Relaxed structures from a DFT study of Al on Y's site in Y2O3 (Ia-3)

They can include metastable forms and reference structures, such as a clean host or a free molecule. Learned potentials proposed many of the starting structures, and made any amorphous part.

The perfect supercell (96 O and 64 Y atoms), relaxed in HSE06:
160
Lattice="0 -10.5872 -10.5872 10.5872 0 10.5872 -10.5872 -10.5872 0" pbc="T T T"
O -1.606 -11.857 -9.428
O -4.136 -14.275 -9.317
O -6.564 -17.039 -8.981
Y -7.941 -18.528 -7.94
Y -4.947 -15.881 -7.94
Y -2.648 -13.234 -7.94
Y -0.348 -10.587 -7.94
O -6.564 -14.722 -6.898
O -4.025 -11.746 -6.898
O 1.269 -9.429 -6.898
O -6.453 -19.569 -6.563
O -4.136 -17.486 -6.563
O -1.159 -12.193 -6.563
O -8.983 -17.151 -6.452
O -3.689 -14.611 -6.452
O -1.606 -9.318 -6.452
Y -5.294 -13.234 -5.64
Y 0 -7.941 -5.64
Y -2.647 -16.228 -5.293
Y -7.941 -15.534 -5.293
Y -2.648 -10.935 -5.293
Y 2.646 -10.24 -5.293
Y -5.294 -18.527 -4.946
Y -0.001 -13.234 -4.946
O -3.689 -19.905 -4.134
O -6.9 -17.151 -4.134
O -1.606 -14.611 -4.134
O 1.605 -11.857 -4.134
O -3.689 -9.317 -4.135
O -1.159 -17.486 -4.023
O -6.453 -14.276 -4.023
O -4.136 -12.192 -4.023
O 1.158 -8.982 -4.023
O -1.159 -6.899 -4.024
O -4.025 -17.039 -3.688
O -9.318 -14.722 -3.688
O 1.269 -14.722 -3.688
O -1.27 -11.746 -3.688
O 4.023 -9.429 -3.688
Y -2.647 -18.527 -2.646
Y -5.642 -15.881 -2.646
Y -0.348 -15.881 -2.646
Y -7.941 -13.234 -2.646
Y -2.648 -13.234 -2.646
Y 2.646 -13.234 -2.646
Y -4.947 -10.587 -2.646
Y 0.347 -10.587 -2.646
Y 5.64 -10.587 -2.646
Y -2.647 -7.94 -2.646
Y 2.646 -7.94 -2.646
Y -0.348 -5.294 -2.646
O -1.27 -20.016 -1.605
O 1.269 -17.039 -1.605
O -4.025 -14.722 -1.605
O -6.564 -11.746 -1.605
O 4.023 -11.746 -1.605
O -1.27 -9.429 -1.605
O 1.269 -6.452 -1.605
O -1.159 -14.276 -1.269
O -9.43 -12.192 -1.269
O 1.158 -12.193 -1.269
O -4.135 -8.982 -1.269
O 6.452 -8.982 -1.269
O 4.134 -6.899 -1.269
O -1.159 -3.688 -1.269
O -1.606 -17.151 -1.158
O -6.9 -14.611 -1.158
O 3.688 -14.611 -1.158
O -3.689 -11.857 -1.158
O 6.898 -11.857 -1.158
O 1.605 -9.318 -1.158
O -1.606 -6.563 -1.158
Y -0.001 -18.528 -0.347
Y -5.294 -13.234 -0.347
Y 5.293 -13.234 -0.347
Y -0.001 -7.94 -0.347
Y 2.646 -16.228 0.001
Y -2.647 -15.533 0
Y -7.941 -10.935 0.001
Y 2.646 -10.934 0.001
Y -2.648 -10.24 0
Y 7.94 -10.24 0
Y 2.646 -5.641 0.001
Y -2.647 -4.946 0
Y -0.001 -13.234 0.348
Y -5.294 -7.94 0.348
Y 5.293 -7.94 0.348
Y -0.001 -2.647 0.348
O 1.605 -14.611 1.159
O -1.606 -11.857 1.159
O -6.9 -9.317 1.159
O 3.688 -9.317 1.159
O -3.689 -6.563 1.159
O 6.898 -6.563 1.159
O 1.604 -4.024 1.159
O 1.158 -17.486 1.27
O -4.136 -14.275 1.27
O -6.453 -12.192 1.27
O 4.134 -12.192 1.27
O -1.159 -8.982 1.27
O 9.428 -8.982 1.27
O 1.158 -6.899 1.27
O -1.27 -14.722 1.606
O 1.269 -11.746 1.606
O -4.025 -9.429 1.606
O 6.563 -9.429 1.606
O 4.023 -6.452 1.606
O -1.271 -4.135 1.606
O 1.269 -1.159 1.606
Y 0.347 -15.881 2.647
Y -2.647 -13.234 2.647
Y 2.646 -13.234 2.647
Y -5.642 -10.587 2.647
Y -0.348 -10.587 2.647
Y 4.946 -10.587 2.647
Y -2.648 -7.94 2.647
Y 2.646 -7.94 2.647
Y 7.94 -7.94 2.647
Y 0.346 -5.294 2.647
Y 5.64 -5.294 2.647
Y 2.646 -2.647 2.647
O -4.025 -11.746 3.689
O 1.269 -9.429 3.689
O -1.271 -6.452 3.689
O 9.317 -6.452 3.689
O 4.023 -4.135 3.689
O 1.158 -14.276 4.024
O -1.159 -12.193 4.024
O 4.134 -8.982 4.025
O 6.452 -6.899 4.024
O 1.158 -3.689 4.025
O 3.688 -11.857 4.136
O -1.606 -9.318 4.135
O 1.604 -6.563 4.136
O 6.898 -4.024 4.135
O 3.688 -1.27 4.135
Y -0.001 -7.941 4.947
Y 5.293 -2.647 4.947
Y -2.648 -10.934 5.294
Y 2.646 -10.24 5.294
Y 7.94 -5.641 5.294
Y 2.646 -4.946 5.294
Y -0.001 -13.234 5.641
Y 5.293 -7.94 5.641
O 1.605 -11.857 6.453
O 3.688 -6.563 6.453
O 8.982 -4.024 6.453
O 1.158 -8.982 6.564
O 4.135 -3.688 6.564
O 6.452 -1.605 6.564
O -1.27 -11.746 6.899
O 4.023 -9.428 6.899
O 6.563 -6.452 6.899
Y 0.347 -10.587 7.941
Y 2.646 -7.94 7.941
Y 4.946 -5.294 7.941
Y 7.94 -2.647 7.941
O 6.563 -4.135 8.982
O 4.134 -6.899 9.318
O 1.605 -9.317 9.429

A periodic cell (1 Al, 96 O and 63 Y atoms, charge +1, net moment 1 μB), relaxed in HSE06:
160
Lattice="0 -10.5872 -10.5872 10.5872 0 10.5872 -10.5872 -10.5872 0" pbc="T T T"
O -1.591 -11.854 -9.427
O -4.125 -14.276 -9.322
O -6.544 -17.044 -8.966
Y -7.93 -18.505 -7.896
Y -4.942 -15.856 -7.937
Y -2.64 -13.226 -7.939
Y -0.336 -10.585 -7.942
O -6.264 -19.896 -6.881
O -6.565 -14.716 -6.902
O -4.024 -11.746 -6.899
O 1.304 -9.419 -6.906
O -4.159 -17.479 -6.568
O -1.152 -12.187 -6.566
O -8.956 -17.16 -6.453
O -3.686 -14.606 -6.45
O -1.591 -9.321 -6.452
Y -5.295 -13.227 -5.641
Y 0.005 -7.95 -5.633
Y -2.646 -16.223 -5.289
Y -7.934 -15.528 -5.294
Y -2.646 -10.932 -5.295
Y 2.669 -10.315 -5.336
Y -5.26 -18.562 -4.984
Y 0.002 -13.231 -4.945
O -6.879 -17.18 -4.184
O -3.681 -19.897 -4.136
O -1.607 -14.614 -4.132
O 1.58 -11.85 -4.116
O -3.692 -9.319 -4.127
O -1.162 -17.48 -4.019
O -6.451 -14.287 -4.02
O -4.146 -12.187 -4.021
O 1.162 -8.992 -4.032
O -1.156 -6.897 -4.028
O 4.037 -9.437 -3.781
O -4.037 -17.066 -3.704
O -9.314 -14.72 -3.692
O 1.27 -14.725 -3.69
O -1.28 -11.747 -3.691
Y -7.938 -13.247 -2.651
Y -2.644 -13.232 -2.656
Y 5.637 -10.589 -2.655
Y 2.645 -7.953 -2.674
Y -2.635 -7.941 -2.654
Y -2.642 -18.528 -2.639
Y -5.637 -15.889 -2.648
Y -0.342 -15.88 -2.641
Y 2.644 -13.232 -2.649
Y -4.949 -10.583 -2.649
Y 0.344 -10.588 -2.647
Y -0.342 -5.295 -2.649
O -1.256 -20.01 -1.597
O 1.274 -17.046 -1.586
O -4.043 -14.696 -1.59
O -6.559 -11.765 -1.566
O 4.022 -11.735 -1.614
O -1.285 -9.442 -1.585
O 1.273 -6.464 -1.615
O -1.169 -14.279 -1.267
O -9.427 -12.202 -1.273
O 1.157 -12.198 -1.264
O -4.126 -8.973 -1.253
O 6.451 -8.987 -1.277
O 4.135 -6.9 -1.287
O -1.153 -3.687 -1.269
O 3.69 -14.608 -1.152
O -3.688 -11.855 -1.166
O 6.898 -11.853 -1.17
O 1.605 -9.317 -1.166
O -1.602 -6.564 -1.162
O -1.604 -17.148 -1.147
O -6.883 -14.587 -1.125
Y 0.004 -18.529 -0.332
Y -5.261 -13.198 -0.331
Y 5.295 -13.23 -0.349
Y -0.009 -7.946 -0.344
Y 2.652 -16.224 0.009
Y -2.655 -15.535 0
Y -7.964 -10.984 -0.018
Y 2.641 -10.935 -0.001
Y -2.681 -10.249 0.008
Y 7.941 -10.242 0.001
Y 2.65 -5.643 0.001
Y -2.63 -4.939 -0.003
Y -0.01 -13.23 0.346
Y -5.239 -7.879 0.324
Y 5.29 -7.945 0.343
Y 0.009 -2.661 0.358
O -7.098 -9.135 0.881
O 1.587 -14.617 1.159
O -1.626 -11.851 1.155
O 3.684 -9.321 1.161
O -3.663 -6.579 1.164
O 6.897 -6.563 1.158
O 1.637 -4.013 1.17
O 1.192 -17.509 1.298
O -4.179 -14.261 1.274
O 4.128 -12.195 1.268
O -1.233 -8.985 1.279
O 9.432 -8.981 1.275
O 1.149 -6.902 1.269
O -6.257 -11.714 1.481
O -1.3 -14.708 1.616
O 1.253 -11.743 1.61
O 6.564 -9.429 1.603
O 4.022 -6.465 1.6
O -1.259 -4.133 1.608
O 1.292 -1.174 1.604
O -4.233 -9.521 1.673
Y 0.337 -15.876 2.649
Y -2.688 -13.216 2.624
Y 2.64 -13.228 2.644
Y -0.366 -10.586 2.648
Y 4.943 -10.586 2.646
Y 2.643 -7.944 2.647
Y 7.941 -7.942 2.648
Y 0.356 -5.29 2.647
Al -5.364 -10.592 2.677
Y -2.675 -7.952 2.685
Y 5.634 -5.305 2.65
Y 2.668 -2.603 2.714
O -4.173 -11.613 3.605
O 1.254 -9.431 3.693
O -1.29 -6.466 3.683
O 9.325 -6.454 3.69
O 4.025 -4.157 3.671
O 1.148 -14.279 4.022
O -1.222 -12.188 4.017
O 4.129 -8.982 4.028
O 6.457 -6.894 4.028
O 1.171 -3.673 4.017
O 3.683 -11.856 4.135
O -1.621 -9.318 4.141
O 1.595 -6.562 4.139
O 6.903 -3.993 4.124
O 3.578 -1.437 4.307
Y -0.003 -7.939 4.952
Y 5.26 -2.646 4.957
Y -2.676 -10.925 5.287
Y 2.643 -10.24 5.294
Y 7.943 -5.63 5.289
Y 2.649 -4.948 5.294
Y -0.012 -13.231 5.632
Y 5.295 -7.938 5.642
O 1.601 -11.86 6.454
O 3.687 -6.57 6.46
O 8.987 -4.019 6.452
O 6.458 -1.597 6.543
O 1.157 -8.98 6.58
O 4.14 -3.706 6.572
O -1.276 -11.73 6.885
O 4.021 -9.435 6.909
O 6.569 -6.452 6.898
Y 0.339 -10.594 7.934
Y 2.654 -7.939 7.945
Y 4.954 -5.288 7.939
Y 7.943 -2.645 7.937
O 6.57 -4.132 8.983
O 4.146 -6.891 9.329
O 1.628 -9.332 9.462

A periodic cell (1 Al, 96 O and 63 Y atoms), relaxed in HSE06:
160
Lattice="0 -10.5872 -10.5872 10.5872 0 10.5872 -10.5872 -10.5872 0" pbc="T T T"
O -1.585 -11.853 -9.428
O -4.125 -14.273 -9.322
O -6.556 -17.008 -8.962
Y -7.896 -18.579 -7.985
Y -4.945 -15.865 -7.945
Y -2.637 -13.228 -7.942
Y -0.329 -10.587 -7.94
O -6.562 -14.709 -6.894
O -4.023 -11.743 -6.898
O 1.309 -9.434 -6.9
O -6.223 -19.925 -6.798
O -4.162 -17.48 -6.566
O -1.153 -12.188 -6.565
O -8.953 -17.162 -6.459
O -3.685 -14.604 -6.45
O -1.585 -9.322 -6.452
Y -5.296 -13.229 -5.638
Y 0.029 -7.945 -5.641
Y -2.653 -16.226 -5.293
Y -7.936 -15.535 -5.295
Y -2.644 -10.931 -5.293
Y 2.68 -10.312 -5.334
Y -5.275 -18.578 -4.995
Y 0.005 -13.23 -4.947
O -6.882 -17.18 -4.175
O -3.687 -19.902 -4.136
O -1.61 -14.613 -4.135
O 1.574 -11.847 -4.105
O -3.69 -9.318 -4.126
O -1.166 -17.483 -4.026
O -6.45 -14.279 -4.012
O -4.143 -12.186 -4.019
O 1.166 -8.989 -4.026
O -1.152 -6.9 -4.026
O 4.033 -9.438 -3.752
O -4.039 -17.062 -3.705
O -9.312 -14.713 -3.682
O 1.267 -14.722 -3.693
O -1.281 -11.746 -3.688
Y 2.643 -13.233 -2.651
Y 5.637 -10.591 -2.652
Y 2.649 -7.951 -2.669
Y -2.651 -18.528 -2.643
Y -5.635 -15.881 -2.646
Y -0.348 -15.881 -2.646
Y -7.938 -13.223 -2.623
Y -2.651 -13.234 -2.649
Y -4.95 -10.583 -2.641
Y 0.343 -10.586 -2.647
Y -2.643 -7.941 -2.644
Y -0.34 -5.294 -2.646
O -1.281 -20.016 -1.604
O 1.267 -17.039 -1.6
O -4.039 -14.7 -1.588
O 4.021 -11.738 -1.61
O -1.285 -9.437 -1.585
O 1.275 -6.461 -1.611
O -6.554 -11.737 -1.54
O -1.166 -14.279 -1.267
O -9.421 -12.185 -1.266
O 1.157 -12.197 -1.26
O -4.136 -8.985 -1.252
O 6.444 -8.988 -1.274
O 4.137 -6.895 -1.281
O -1.152 -3.687 -1.267
O -1.61 -17.149 -1.158
O 3.687 -14.605 -1.153
O -3.687 -11.86 -1.157
O 6.897 -11.857 -1.167
O 1.605 -9.318 -1.16
O -1.599 -6.564 -1.159
O -6.882 -14.581 -1.117
Y 0.005 -18.532 -0.346
Y -5.275 -13.183 -0.297
Y 5.293 -13.236 -0.349
Y -0.008 -7.946 -0.343
Y 2.648 -16.231 0.007
Y -2.653 -15.536 0.001
Y -7.907 -10.862 0.041
Y 2.64 -10.938 0.001
Y -2.686 -10.246 0.014
Y 7.943 -10.244 0
Y 2.652 -5.639 0.002
Y -2.638 -4.951 0.004
Y -5.331 -7.942 0.343
Y 5.292 -7.945 0.345
Y 0.029 -2.642 0.349
Y -0.009 -13.235 0.352
O -7.043 -9.124 0.962
O 1.594 -14.613 1.16
O -1.623 -11.853 1.155
O 3.685 -9.322 1.16
O -3.681 -6.588 1.168
O 6.903 -6.571 1.158
O 1.634 -4.013 1.167
O 1.167 -17.497 1.28
O -4.162 -14.282 1.274
O 4.13 -12.195 1.269
O -1.223 -8.984 1.277
O 9.434 -8.987 1.273
O 1.153 -6.9 1.268
O -6.223 -11.837 1.505
O -1.294 -14.709 1.618
O 1.254 -11.744 1.613
O 6.564 -9.431 1.605
O 4.025 -6.466 1.601
O -1.261 -4.13 1.605
O 1.309 -1.154 1.607
O -4.185 -9.549 1.688
Y 0.353 -15.892 2.65
Y -2.692 -13.217 2.624
Y 2.642 -13.233 2.648
Al -5.38 -10.587 2.647
Y -0.37 -10.587 2.647
Y 4.943 -10.587 2.647
Y 2.642 -7.941 2.646
Y 7.95 -7.946 2.649
Y 0.353 -5.283 2.645
Y -2.692 -7.957 2.67
Y 5.642 -5.309 2.653
Y 2.691 -2.595 2.693
O -4.185 -11.625 3.606
O 1.254 -9.431 3.682
O -1.294 -6.465 3.677
O 9.327 -6.457 3.689
O 4.031 -4.167 3.669
O 1.153 -14.274 4.027
O -1.223 -12.191 4.017
O 4.13 -8.979 4.026
O 6.462 -6.902 4.029
O 1.167 -3.677 4.015
O 3.685 -11.853 4.134
O -1.623 -9.322 4.139
O 1.594 -6.562 4.134
O 6.906 -3.999 4.127
O 3.545 -1.464 4.333
Y -0.009 -7.94 4.942
Y 5.256 -2.645 4.951
Y -2.686 -10.929 5.28
Y 2.64 -10.236 5.293
Y 7.949 -5.637 5.29
Y 2.648 -4.944 5.287
Y -0.008 -13.229 5.637
Y 5.293 -7.939 5.644
O 3.687 -6.57 6.448
O 1.605 -11.857 6.454
O 8.989 -4.023 6.454
O 6.452 -1.602 6.546
O 1.157 -8.978 6.555
O 4.137 -3.706 6.572
O -1.285 -11.737 6.88
O 4.021 -9.437 6.905
O 6.569 -6.453 6.897
Y 0.343 -10.589 7.941
Y 2.643 -7.941 7.946
Y 4.95 -5.294 7.941
Y 7.945 -2.647 7.939
O 6.569 -4.135 8.985
O 4.137 -6.881 9.31
O 1.574 -9.327 9.4

A periodic cell (1 Al, 96 O and 63 Y atoms, charge -1, net moment 1 μB), relaxed in HSE06:
160
Lattice="0 -10.5872 -10.5872 10.5872 0 10.5872 -10.5872 -10.5872 0" pbc="T T T"
O -1.584 -11.853 -9.426
O -4.136 -14.283 -9.311
O -6.545 -16.977 -9.058
Y -7.813 -18.512 -7.899
Y -4.992 -15.935 -7.878
Y -2.651 -13.244 -7.943
Y -0.318 -10.578 -7.937
O -6.556 -14.636 -6.925
O -4.022 -11.743 -6.9
O 1.32 -9.418 -6.887
O -6.201 -20.01 -6.8
O -4.043 -17.512 -6.552
O -1.15 -12.187 -6.566
O -1.591 -9.327 -6.458
O -9.061 -17.137 -6.445
O -3.688 -14.612 -6.437
Y -5.299 -13.226 -5.643
Y 0.019 -7.947 -5.636
Y -2.639 -16.234 -5.297
Y -7.875 -15.6 -5.349
Y -2.644 -10.934 -5.296
Y 2.686 -10.312 -5.339
Y -5.353 -18.498 -5.056
Y 0.008 -13.227 -4.947
O -3.688 -19.898 -4.147
O -1.6 -14.608 -4.132
O 1.567 -11.843 -4.101
O -3.688 -9.317 -4.13
O -1.161 -17.486 -4.026
O -6.923 -17.149 -4.043
O -6.439 -14.277 -4.017
O -4.14 -12.181 -4.018
O 1.156 -8.987 -4.013
O -1.162 -6.897 -4.021
O 4.025 -9.418 -3.76
O -4.05 -17.041 -3.711
O -9.306 -14.722 -3.684
O 1.271 -14.721 -3.692
O -1.283 -11.745 -3.688
Y -2.668 -18.53 -2.664
Y -2.654 -13.237 -2.653
Y 2.649 -13.225 -2.657
Y 5.635 -10.57 -2.674
Y -5.645 -15.881 -2.632
Y -0.349 -15.882 -2.647
Y -7.941 -13.236 -2.634
Y -4.95 -10.585 -2.641
Y 0.342 -10.584 -2.646
Y 2.646 -7.954 -2.647
Y -2.643 -7.938 -2.642
Y -0.334 -5.29 -2.647
O -1.281 -20.013 -1.605
O 1.261 -17.045 -1.614
O -4.037 -14.691 -1.578
O 4.022 -11.729 -1.62
O -1.288 -9.434 -1.59
O 1.267 -6.46 -1.589
O -6.554 -11.73 -1.534
O -1.166 -14.277 -1.27
O -9.421 -12.185 -1.264
O 1.159 -12.2 -1.264
O -4.134 -8.989 -1.259
O 6.442 -8.985 -1.276
O -1.156 -3.686 -1.263
O -1.612 -17.147 -1.16
O 3.688 -14.597 -1.164
O -3.685 -11.859 -1.159
O 6.897 -11.854 -1.171
O 4.134 -6.897 -1.243
O -1.606 -6.564 -1.154
O -6.884 -14.578 -1.11
O 1.591 -9.324 -1.142
Y 0.011 -18.524 -0.334
Y -5.277 -13.181 -0.296
Y 5.296 -13.239 -0.343
Y -0.011 -7.944 -0.339
Y 2.638 -16.222 -0.002
Y -2.654 -15.536 -0.001
Y 2.641 -10.939 -0.002
Y -2.682 -10.248 0.012
Y 7.944 -10.244 -0.005
Y 2.651 -5.64 0.01
Y -2.654 -4.955 0.021
Y -7.898 -10.841 0.061
Y -0.01 -13.234 0.348
Y -5.332 -7.937 0.331
Y 0.028 -2.64 0.349
Y 5.292 -7.946 0.351
O -7.011 -9.125 1.003
O 1.588 -14.599 1.152
O -1.625 -11.856 1.154
O 3.685 -9.32 1.162
O -3.678 -6.604 1.177
O 6.902 -6.572 1.158
O 1.633 -4.011 1.169
O 1.171 -17.472 1.281
O -4.165 -14.284 1.275
O 4.131 -12.182 1.262
O -1.201 -9 1.27
O 9.433 -8.986 1.274
O 1.155 -6.902 1.274
O -6.22 -11.855 1.506
O -1.302 -14.706 1.609
O 1.251 -11.734 1.601
O 6.565 -9.436 1.603
O 4.026 -6.466 1.614
O -1.261 -4.133 1.608
O 1.313 -1.153 1.611
O -4.162 -9.564 1.675
Y 0.339 -15.892 2.649
Y -2.691 -13.218 2.627
Y 2.636 -13.225 2.646
Al -5.364 -10.595 2.628
Y -0.365 -10.596 2.648
Y 4.943 -10.587 2.646
Y 2.644 -7.943 2.649
Y 0.358 -5.284 2.647
Y -2.666 -7.963 2.665
Y 7.947 -7.949 2.65
Y 5.644 -5.31 2.654
Y 2.691 -2.597 2.694
O -4.179 -11.646 3.594
O 1.261 -9.434 3.683
O -1.256 -6.47 3.673
O 9.292 -6.454 3.682
O 4.033 -4.173 3.664
O 1.162 -14.269 4.017
O -1.218 -12.199 4.016
O 4.133 -8.976 4.026
O 6.453 -6.906 4.03
O 1.165 -3.682 4.016
O 3.684 -11.833 4.132
O -1.602 -9.332 4.137
O 1.607 -6.565 4.138
O 6.905 -4.004 4.128
O 3.512 -1.505 4.367
Y -0.002 -7.943 4.942
Y 5.256 -2.646 4.948
Y -2.691 -10.92 5.28
Y 2.642 -10.237 5.295
Y 7.945 -5.637 5.292
Y 2.651 -4.941 5.286
Y 0.009 -13.245 5.635
Y 5.292 -7.939 5.645
O 3.684 -6.57 6.441
O 1.608 -11.857 6.456
O 8.988 -4.024 6.454
O 6.45 -1.602 6.541
O 1.156 -8.983 6.557
O 4.142 -3.711 6.569
O -1.283 -11.739 6.88
O 4.022 -9.438 6.904
O 6.565 -6.453 6.897
Y 0.343 -10.592 7.946
Y 2.64 -7.941 7.942
Y 4.949 -5.293 7.94
Y 7.946 -2.645 7.938
O 6.568 -4.136 8.986
O 4.135 -6.89 9.284
O 1.579 -9.323 9.408

The perfect supercell (96 O and 64 Y atoms), relaxed in DD-r2SCAN (26.7% exact exchange):
160
Lattice="0 -10.5661 -10.5661 10.5661 0 10.5661 -10.5661 -10.5661 0" pbc="T T T"
O -1.603 -11.833 -9.409
O -4.127 -14.247 -9.298
O -6.551 -17.005 -8.963
Y -7.925 -18.491 -7.924
Y -4.939 -15.849 -7.924
Y -2.642 -13.208 -7.924
Y -0.345 -10.566 -7.924
O -6.551 -14.693 -6.885
O -4.017 -11.722 -6.885
O 1.266 -9.41 -6.885
O -6.44 -19.53 -6.55
O -4.127 -17.451 -6.55
O -1.157 -12.168 -6.55
O -8.965 -17.116 -6.439
O -3.681 -14.582 -6.439
O -1.603 -9.299 -6.439
Y -5.284 -13.208 -5.627
Y -0.001 -7.925 -5.627
Y -2.642 -16.194 -5.283
Y -7.925 -15.504 -5.283
Y -2.642 -10.911 -5.283
Y 2.641 -10.221 -5.283
Y -5.284 -18.491 -4.938
Y -0.001 -13.207 -4.938
O -3.681 -19.865 -4.126
O -6.886 -17.116 -4.126
O -1.603 -14.582 -4.126
O 1.602 -11.833 -4.126
O -3.681 -9.299 -4.126
O -1.157 -17.451 -4.016
O -6.44 -14.247 -4.015
O -4.127 -12.168 -4.015
O 1.156 -8.964 -4.015
O -1.157 -6.885 -4.015
O -4.017 -17.005 -3.68
O -9.3 -14.693 -3.68
O 1.266 -14.693 -3.68
O -1.268 -11.722 -3.68
O 4.015 -9.41 -3.68
Y -2.642 -18.491 -2.641
Y -5.628 -15.849 -2.641
Y -0.345 -15.849 -2.641
Y -7.925 -13.208 -2.641
Y -2.642 -13.208 -2.641
Y 2.641 -13.208 -2.641
Y -4.939 -10.566 -2.641
Y 0.344 -10.566 -2.641
Y 5.627 -10.566 -2.641
Y -2.642 -7.925 -2.641
Y 2.641 -7.925 -2.641
Y -0.345 -5.283 -2.641
O -1.268 -19.976 -1.602
O 1.266 -17.005 -1.602
O -4.017 -14.693 -1.602
O -6.551 -11.722 -1.602
O 4.015 -11.722 -1.602
O -1.268 -9.41 -1.602
O 1.266 -6.439 -1.602
O -1.157 -14.247 -1.267
O -9.411 -12.168 -1.267
O 1.156 -12.168 -1.267
O -4.127 -8.964 -1.267
O 6.439 -8.964 -1.267
O 4.126 -6.885 -1.267
O -1.157 -3.681 -1.267
O -1.603 -17.116 -1.156
O -6.886 -14.582 -1.156
O 3.68 -14.582 -1.156
O -3.682 -11.833 -1.156
O 6.885 -11.833 -1.156
O 1.602 -9.299 -1.156
O -1.603 -6.55 -1.156
Y -0.001 -18.491 -0.344
Y -5.284 -13.208 -0.344
Y 5.283 -13.208 -0.344
Y -0.001 -7.925 -0.344
Y 2.641 -16.194 0.001
Y -2.642 -15.504 0
Y -7.925 -10.911 0.001
Y 2.641 -10.911 0.001
Y -2.642 -10.221 0
Y 7.924 -10.221 0
Y 2.641 -5.628 0.001
Y -2.642 -4.938 0
Y -0.001 -13.207 0.345
Y -5.284 -7.924 0.345
Y 5.282 -7.924 0.345
Y -0.001 -2.641 0.345
O 1.602 -14.582 1.157
O -1.603 -11.833 1.157
O -6.886 -9.299 1.157
O 3.68 -9.299 1.157
O -3.681 -6.55 1.157
O 6.885 -6.55 1.157
O 1.602 -4.016 1.157
O 1.156 -17.451 1.268
O -4.127 -14.247 1.268
O -6.44 -12.168 1.268
O 4.126 -12.168 1.268
O -1.157 -8.964 1.268
O 9.409 -8.964 1.268
O 1.156 -6.885 1.268
O -1.268 -14.693 1.603
O 1.266 -11.722 1.603
O -4.017 -9.41 1.603
O 6.55 -9.41 1.603
O 4.015 -6.439 1.603
O -1.268 -4.127 1.603
O 1.266 -1.156 1.603
Y 0.344 -15.849 2.642
Y -2.642 -13.208 2.642
Y 2.641 -13.208 2.642
Y -5.628 -10.566 2.642
Y -0.345 -10.566 2.642
Y 4.938 -10.566 2.642
Y -2.642 -7.925 2.642
Y 2.641 -7.925 2.642
Y 7.924 -7.925 2.642
Y 0.344 -5.283 2.642
Y 5.627 -5.283 2.642
Y 2.641 -2.642 2.642
O -4.017 -11.722 3.681
O 1.266 -9.41 3.681
O -1.268 -6.439 3.681
O 9.298 -6.439 3.681
O 4.015 -4.127 3.681
O 1.156 -14.247 4.017
O -1.157 -12.168 4.016
O 4.126 -8.964 4.017
O 6.439 -6.885 4.016
O 1.156 -3.681 4.017
O 3.68 -11.833 4.127
O -1.603 -9.299 4.127
O 1.602 -6.55 4.127
O 6.885 -4.016 4.127
O 3.68 -1.267 4.127
Y -0.001 -7.925 4.939
Y 5.282 -2.642 4.939
Y -2.642 -10.911 5.284
Y 2.641 -10.221 5.284
Y 7.924 -5.628 5.284
Y 2.641 -4.938 5.284
Y -0.001 -13.207 5.628
Y 5.282 -7.924 5.628
O 1.602 -11.833 6.44
O 3.68 -6.55 6.44
O 8.963 -4.016 6.44
O 1.156 -8.964 6.551
O 4.126 -3.681 6.551
O 6.439 -1.602 6.551
O -1.268 -11.722 6.886
O 4.015 -9.41 6.886
O 6.549 -6.439 6.886
Y 0.344 -10.566 7.925
Y 2.641 -7.924 7.925
Y 4.938 -5.283 7.925
Y 7.924 -2.641 7.925
O 6.55 -4.127 8.964
O 4.126 -6.885 9.3
O 1.602 -9.299 9.41
